Relaxed crystal structures

Sr8TiSn3O16 (Immm), relaxed in r2SCAN:
{"group": "Immm", "cell": {"a": 5.673, "b": 11.353, "c": 12.618}, "sites": [["Sr", "4i", 0, 0, 0.3528], ["Sr", "4j", 0.5, 0, 0.1461], ["Sr", "8l", 0, 0.2461, 0.1457], ["Ti", "2a", 0, 0, 0], ["Sn", "2d", 0.5, 0, 0.5], ["Sn", "4h", 0, 0.2536, 0.5], ["O", "8n", 0.243, 0.1207, 0], ["O", "8n", 0.2508, 0.3735, 0], ["O", "4i", 0, 0, 0.1584], ["O", "4j", 0.5, 0, 0.3368], ["O", "8l", 0, 0.2542, 0.3367]]}

Ra2SnO4 (I4/mmm), relaxed in r2SCAN:
{"group": "I4/mmm", "cell": {"a": 4.216, "c": 13.74}, "sites": [["Ra", "4e", 0, 0, 0.3542], ["Sn", "2a", 0, 0, 0], ["O", "4c", 0, 0.5, 0], ["O", "4e", 0, 0, 0.1501]]}

Ra8TiSn3O16 (Immm), no spin, relaxed in r2SCAN:
{"group": "Immm", "cell": {"a": 5.907, "b": 11.817, "c": 13.757}, "sites": [["Ra", "4i", 0, 0, 0.354], ["Ra", "4j", 0.5, 0, 0.1452], ["Ra", "8l", 0, 0.2468, 0.1453], ["Ti", "2a", 0, 0, 0], ["Sn", "2d", 0.5, 0, 0.5], ["Sn", "4h", 0, 0.253, 0.5], ["O", "8n", 0.2434, 0.1208, 0], ["O", "8n", 0.2507, 0.3738, 0], ["O", "4i", 0, 0, 0.1431], ["O", "4j", 0.5, 0, 0.3501], ["O", "8l", 0, 0.2523, 0.3502]]}

Ra8ZrSn3O16 (Immm), no spin, relaxed in r2SCAN:
{"group": "Immm", "cell": {"a": 5.963, "b": 11.926, "c": 13.806}, "sites": [["Ra", "4i", 0, 0, 0.3553], ["Ra", "4j", 0.5, 0, 0.1476], ["Ra", "8l", 0, 0.2509, 0.1465], ["Zr", "2a", 0, 0, 0], ["Sn", "2d", 0.5, 0, 0.5], ["Sn", "4h", 0, 0.2504, 0.5], ["O", "8n", 0.2507, 0.1251, 0], ["O", "8n", 0.249, 0.3744, 0], ["O", "4i", 0, 0, 0.1528], ["O", "4j", 0.5, 0, 0.3504], ["O", "8l", 0, 0.2507, 0.35]]}

Ra8HfSn3O16 (I4/mmm), no spin, relaxed in r2SCAN:
{"group": "I4/mmm", "cell": {"a": 5.953, "c": 27.617}, "sites": [["Ra", "8g", 0, 0.5, 0.0738], ["Ra", "4e", 0, 0, 0.1775], ["Ra", "4e", 0, 0, 0.3226], ["Hf", "2a", 0, 0, 0], ["Sn", "2b", 0, 0, 0.5], ["Sn", "4d", 0, 0.5, 0.25], ["O", "8h", 0.2494, 0.2494, 0], ["O", "8f", 0.25, 0.25, 0.25], ["O", "4e", 0, 0, 0.0759], ["O", "4e", 0, 0, 0.425], ["O", "8g", 0, 0.5, 0.1752]]}

Sr2SnO4 (I4/mmm), relaxed in r2SCAN:
{"group": "I4/mmm", "cell": {"a": 4.057, "c": 12.623}, "sites": [["Sr", "4e", 0, 0, 0.3537], ["Sn", "2a", 0, 0, 0], ["O", "4c", 0, 0.5, 0], ["O", "4e", 0, 0, 0.1633]]}

Sr2SnO4 (I4/mmm), relaxed in B3LYP:
{"group": "I4/mmm", "cell": {"a": 4.096, "c": 12.686}, "sites": [["Sr", "4e", 0, 0, 0.3533], ["Sn", "2a", 0, 0, 0], ["O", "4c", 0, 0.5, 0], ["O", "4e", 0, 0, 0.1632]]}
